Relaxed crystal structures

MgCd2O3 (Cmcm), relaxed in HSE06:
{"group": "Cmcm", "cell": {"a": 11.163, "b": 6.473, "c": 4.621}, "sites": [["Mg", "4c", 0, 0.1592, 0.25], ["Cd", "8g", 0.1638, 0.6684, 0.25], ["O", "4c", 0, 0.8561, 0.25], ["O", "8g", 0.154, 0.3197, 0.25]]}
